Relaxed structures: amorphous Co60Fe26B14

A learned potential made each cell by melting and quenching, and DFT then relaxed it at 0 K.

A cell of the glass, with its volume free (14 B, 60 Co and 26 Fe atoms), relaxed in r2SCAN:
100
Lattice="10.138 0 0 0 10.138 0 0 0 10.138" pbc="T T T"
Fe 7.995 5.413 0.034
Co 9.834 1.593 0.103
Co 4.213 6.424 0.095
Co 0.121 6.714 0.066
Fe 2.317 0.522 0.174
Co 1.777 3.037 0.229
Co 2.04 5.435 0.401
Co 2.29 8.079 0.464
Fe 4.05 4.098 0.797
B 6.218 9.443 0.92
Co 8.231 9.408 1.148
Fe 4.572 0.428 1.265
Co 6.945 1.379 1.304
Co 6.64 3.88 1.31
B 0.161 8.438 1.311
B 5.196 2.425 1.427
Co 8.805 3.066 1.566
Co 4.56 8.288 1.586
B 10.072 0.088 1.659
Co 0.137 4.806 1.721
Fe 8.557 7.092 1.72
Co 3.192 2.114 1.986
B 6.659 8.084 1.982
Co 6.02 6.119 2.089
Co 0.905 1.861 2.169
Co 3.533 6.021 2.226
Co 1.781 9.564 2.265
Co 1.122 6.963 2.408
B 2.887 7.895 2.738
Co 2.125 4.14 2.778
Co 4.887 3.95 2.871
Co 8.707 0.95 2.983
Co 8.287 5.094 2.985
Co 6.428 9.776 3.029
Co 9.645 8.769 3.201
Co 5.165 1.64 3.403
Co 7.266 2.794 3.399
B 9.166 6.884 3.729
Co 3.621 9.922 3.745
Co 9.982 3.076 3.805
Co 4.69 7.735 3.787
B 4.72 5.728 3.876
Co 7.271 7.521 3.918
Co 2.587 2.043 4.239
Fe 0.376 5.479 4.174
Co 0.605 0.481 4.335
Fe 6.467 4.877 4.434
Co 2.772 6.216 4.417
Fe 1.743 8.334 4.48
B 6.828 1.064 4.594
B 8.299 3.897 4.761
Fe 8.226 9.63 4.936
Fe 4.232 3.786 5.006
Co 1.885 4.085 5.242
Fe 5.595 9.293 5.264
Co 8.724 1.841 5.443
Co 9.748 7.826 5.512
Co 4.785 1.403 5.61
Fe 8.25 5.935 5.607
Fe 5.498 6.653 5.694
Co 6.651 2.89 5.774
Fe 2.559 0.249 6.005
B 7.167 7.886 5.96
Fe 0.943 2.158 6.069
Co 9.692 4.123 6.166
Fe 1.23 6.264 6.402
Fe 3.575 8.055 6.397
B 1.428 8.573 6.477
Co 3.384 5.408 6.615
Fe 6.894 0.489 6.746
Fe 10.119 0.043 6.893
Co 5.588 4.614 6.912
Fe 3.327 2.662 6.973
Co 8.413 8.608 7.283
B 7.645 2.102 7.569
Co 5.935 8.631 7.616
Co 4.325 0.324 7.652
Co 1.361 4.026 7.713
Co 7.771 4.136 7.731
Fe 7.115 6.483 7.788
Co 9.566 2.269 7.933
Co 5.636 2.487 7.939
Co 9.363 5.895 7.887
Co 4.833 6.63 8.082
Fe 0.436 7.841 8.066
Co 2.234 9.368 8.205
Co 1.703 1.568 8.339
Co 2.626 7.003 8.506
Fe 3.525 4.439 8.692
B 1.096 5.772 8.659
Co 8.281 0.312 8.806
Co 6.074 0.476 9.338
Co 5.856 4.741 9.34
Co 8.451 7.931 9.412
Co 4.287 8.811 9.379
Fe 9.922 4.109 9.507
Co 4.068 2.057 9.608
Co 7.626 2.714 9.57
Fe 0.218 9.501 9.702
Fe 6.341 7.434 10.052

A cell of the glass, with its volume free (14 B, 60 Co and 26 Fe atoms), relaxed in r2SCAN:
100
Lattice="10.1285 0 0 0 10.1285 0 0 0 10.1285" pbc="T T T"
B 3.486 8.405 0.017
Co 7.664 8.615 0.035
Co 8.628 0.879 0.24
Co 3.604 4.057 0.15
Co 1.241 1.005 0.437
Co 3.912 1.241 0.429
Co 7.839 3.189 0.556
Co 3.353 6.499 0.73
Co 7.622 5.93 0.764
Co 6.247 0.298 0.936
Co 5.571 2.854 1.144
Co 5.409 5.271 1.408
Co 1.912 8.613 1.395
Fe 9.608 4.722 1.454
Co 1.707 3.207 1.584
Fe 4.281 9.067 1.741
Co 1.242 6.163 1.822
Fe 9.25 7.698 1.788
Co 9.534 2.22 1.928
B 3.696 2.777 1.985
Fe 6.551 7.867 2.037
B 4.683 7.06 2.058
Fe 2.562 0.829 2.33
Co 0.195 10.067 2.262
Co 3.342 4.796 2.472
Co 8.069 9.802 2.456
Co 7.224 1.895 2.603
Fe 7.325 4.296 2.608
B 7.73 6.315 2.788
B 6.092 9.742 2.845
Co 4.862 1.239 2.899
B 0.882 2.151 3.301
Fe 3.024 6.99 3.395
B 2.685 9.105 3.359
Co 5.175 3.625 3.463
Fe 0.755 8.006 3.539
Fe 9.637 5.932 3.719
Co 1.326 4.44 3.756
Fe 5.476 6.106 3.769
Co 2.859 2.577 3.922
Fe 9.246 3.495 3.885
Co 7.965 7.876 3.991
Co 9.099 1.16 4.132
Co 4.95 8.527 4.06
B 9.422 9.313 4.21
Co 1.348 0.373 4.302
Co 6.612 0.597 4.525
B 3.493 5.053 4.498
Co 7.145 2.981 4.825
Co 7.552 5.429 4.813
Fe 3.729 0.3 4.886
Co 0.829 2.574 5.353
Fe 2.113 8.473 5.37
Fe 4.787 2.341 5.517
Fe 1.554 5.902 5.536
Co 5.205 4.741 5.704
Fe 6.464 7.383 5.731
Co 9.677 7.506 5.687
Co 3.863 6.74 5.89
Co 7.951 9.424 5.909
Co 2.803 3.809 6.03
Fe 9.437 4.622 6.068
Co 10.113 10.113 6.135
Co 8.903 2.05 6.324
Co 5.653 9.779 6.433
Fe 2.13 1.101 6.731
Co 6.619 1.657 6.894
Fe 7.067 4.043 7.024
Co 3.489 9.219 7.001
B 5.05 7.976 7.127
Co 8.093 6.258 7.198
B 2.214 7.101 7.162
Co 0.778 3.519 7.583
Co 1.179 8.784 7.586
Co 0.442 6.125 7.655
Co 5.618 6.068 7.701
Co 4.318 1.267 7.764
Co 4.663 3.718 7.777
Co 9.133 8.291 7.915
Co 2.78 5.212 7.959
Co 6.814 8.232 7.988
Co 8.038 0.188 8.153
Co 0.228 0.966 8.299
Co 8.386 2.567 8.462
Fe 3.724 7.392 8.463
Co 2.454 2.497 8.875
Fe 8.869 4.748 8.89
B 7.288 6.548 9.023
Fe 5.108 9.526 9.11
Co 2.528 9.902 9.125
Co 6.348 1.701 9.218
B 4.376 5.61 9.282
B 4.629 2.642 9.382
Fe 6.235 4.442 9.447
Fe 1.616 7.358 9.437
Co 1.274 4.955 9.793
Fe 9.499 6.818 9.76
Fe 0.126 2.9 9.861
Co 0.032 9.192 9.932
Co 5.576 7.228 10.046

A cell of the glass, with its volume free (14 B, 60 Co and 26 Fe atoms), relaxed in r2SCAN:
100
Lattice="10.1554 0 0 0 10.1554 0 0 0 10.1554" pbc="T T T"
Co 10.056 3.694 0.112
Co 1.653 9.27 0.31
B 2.527 0.893 0.389
Co 6.398 5.257 0.585
Co 7.782 3.252 0.734
Co 4.109 2.04 0.826
Co 8.413 7.479 0.815
Co 6.076 7.966 1.033
B 0.106 8.163 1.01
B 9.481 1.926 1.077
B 5.818 3.241 1.09
Co 0.558 6.211 1.207
Co 9.435 10.019 1.224
Co 2.804 5.862 1.531
B 4.891 6.209 1.474
Co 1.76 3.812 1.693
Co 8.581 5.249 1.687
Fe 5.553 0.153 1.794
Fe 3.675 8.011 1.754
Fe 1.151 1.42 1.85
Fe 7.587 1.362 1.989
Co 3.187 0.088 2.122
Co 4.511 4.267 2.206
Co 9.401 3.252 2.547
B 5.358 2.218 2.55
Co 1.151 8.919 2.613
Fe 7.862 9.053 2.745
Co 6.77 6.528 2.76
Co 6.852 3.734 2.941
Co 3.091 2.38 2.959
Co 9.373 7.135 3.024
Co 0.504 5.058 3.341
Co 5.633 8.712 3.442
Co 4.381 6.435 3.453
Co 1.875 6.957 3.546
Fe 9.516 0.894 3.605
Fe 2.765 4.581 4.047
Fe 4.444 0.771 4.088
B 8.273 2.826 4.115
Fe 8.209 5.303 4.149
Co 1.837 0.439 4.153
Co 6.741 1.309 4.201
Co 0.848 2.781 4.201
Fe 4.905 3.273 4.342
Fe 3.463 8.649 4.29
Co 9.909 8.783 4.48
Co 7.363 7.589 4.986
Co 5.766 5.542 5.146
B 5.225 7.515 5.053
Co 2.822 2.297 5.298
Co 0.273 6.414 5.348
Fe 8.123 9.77 5.325
Co 6.882 3.563 5.613
Co 9.596 4.12 5.551
Fe 3.341 6.494 5.635
Fe 1.641 8.498 5.715
Co 5.575 9.446 5.731
Co 8.65 1.964 5.857
Fe 0.564 0.707 6.151
Co 5.123 1.789 6.248
Fe 3.262 0.164 6.319
Co 4.087 4.036 6.422
Fe 1.648 4.503 6.399
B 6.893 0.786 6.467
Co 7.795 5.865 6.551
Co 9.466 8.014 6.916
B 8.282 3.867 7.023
Co 5.647 7.171 7.059
Co 2.111 2.254 7.381
Co 1.609 6.83 7.359
Co 7.295 8.846 7.435
Co 8.807 0.462 7.565
Co 3.694 8.351 7.627
Fe 9.755 5.469 7.746
Fe 7.025 2.365 7.857
Fe 10.027 2.867 7.88
Co 5.952 4.876 7.87
Fe 3.669 5.767 7.89
Fe 5.458 0.202 8.042
Fe 1.378 9.178 8.048
B 2.865 3.891 8.22
Co 4.521 2.726 8.438
Co 3.09 0.633 8.679
Co 7.54 6.856 8.839
Co 8.042 4.356 8.899
B 5.854 8.373 8.882
Co 1.586 5.094 9.235
Co 9.346 9.196 9.203
Co 0.16 7.226 9.252
Co 0.629 1.051 9.415
Co 8.527 1.564 9.533
B 6.136 3.566 9.491
Co 4.914 6.781 9.568
Co 2.177 2.767 9.747
Fe 2.568 7.276 9.66
B 9.229 5.661 9.894
Co 6.11 1.519 9.964
Fe 4.016 4.499 10.035
Co 4.348 9.368 10.022
Fe 7.209 9.619 10.07

A cell of the glass, with its volume free (14 B, 60 Co and 26 Fe atoms), relaxed in r2SCAN:
100
Lattice="10.146 0 0 0 10.146 0 0 0 10.146" pbc="T T T"
Fe 9.414 5.243 0.15
Fe 9.284 8.883 0.075
Co 8.149 2.77 0.215
Fe 1.579 1.828 0.368
Co 5.858 2.292 0.72
Co 6.747 4.749 0.662
Co 3.214 0.074 0.884
Co 4.417 4.42 0.916
B 1.105 6.085 0.947
Co 1.916 4.07 1.018
Co 7 8.829 1.03
Fe 9.649 0.908 1.142
Co 5.1 6.903 1.059
Co 1.439 8.106 1.243
Co 9.452 7.029 1.608
Fe 9.856 3.203 1.694
Co 3.622 2.305 1.933
Co 5.183 0.24 2.034
Co 7.475 0.801 1.965
Co 2.785 6.276 2.195
Co 8.39 5.045 2.358
B 5.402 8.365 2.479
Co 3.421 8.477 2.547
Fe 1.287 10.048 2.476
Co 7.599 2.912 2.583
Fe 7.075 7 2.599
Fe 9.074 9.005 2.849
Co 5.909 4.756 2.852
Fe 0.766 5.12 2.911
Fe 1.496 2.432 3.028
Co 3.354 4.297 3.175
Fe 3.463 0.51 3.526
Fe 5.398 2.465 3.499
Fe 4.677 6.568 3.581
Fe 0.866 7.491 3.567
Co 6.625 9.436 3.603
Fe 9.566 1.134 3.712
Co 9.46 3.484 4.193
Co 8.97 6.373 4.159
B 7.808 8.047 4.309
B 1.614 0.806 4.392
B 1.732 3.947 4.416
Fe 7.41 1.558 4.711
Co 7.3 4.132 4.719
Fe 2.349 8.865 4.745
Co 3.183 2.481 4.774
Co 2.583 6.093 4.781
B 8.353 9.722 4.792
Co 4.649 8.508 4.914
Co 5.104 0.81 5.148
Co 4.807 4.326 5.089
Co 6.641 6.528 5.067
Fe 0.28 9.698 5.383
Fe 0.4 5.076 5.473
Fe 0.789 2.222 5.704
Co 6.684 9.03 5.973
Fe 8.768 8.026 6.129
Co 2.781 0.573 6.161
B 3.136 7.64 6.161
Co 2.484 4.234 6.34
Co 4.627 6.354 6.302
Co 0.888 7.242 6.294
Co 6.356 2.577 6.516
Co 8.511 5.674 6.457
Co 8.543 0.612 6.628
Fe 8.807 3.187 6.807
Co 6.362 4.837 6.848
Co 4.044 2.525 7.116
B 0.652 0.53 7.164
Co 5.652 0.389 7.314
B 0.819 3.503 7.308
B 4.284 4.615 7.403
Co 6.735 7.129 7.547
Fe 2.082 8.882 7.495
Co 4.622 8.417 7.585
Co 0.355 5.311 7.814
Co 2.73 6.409 7.755
Co 9.925 9.03 7.872
Co 1.763 1.899 8.031
Co 8.934 6.986 8.413
Fe 3.545 0.408 8.529
Co 7.28 1.73 8.508
Co 7.474 9.207 8.518
Co 7.912 4.579 8.596
B 5.266 1.824 8.661
Co 2.713 4.125 8.705
Co 5.591 3.757 8.825
Co 9.552 1.072 8.861
Co 5.034 6.045 8.854
Co 0.96 7.298 9.22
Co 0.158 3.335 9.261
B 5.795 7.996 9.408
B 1.251 5.209 9.573
Co 1.321 9.824 9.605
Fe 3.534 8.269 9.705
Fe 5.605 0.027 9.824
Co 3.708 2.374 9.763
Co 7.372 6.805 10.034
B 7.844 0.497 10.073
Co 2.998 6.089 10.117
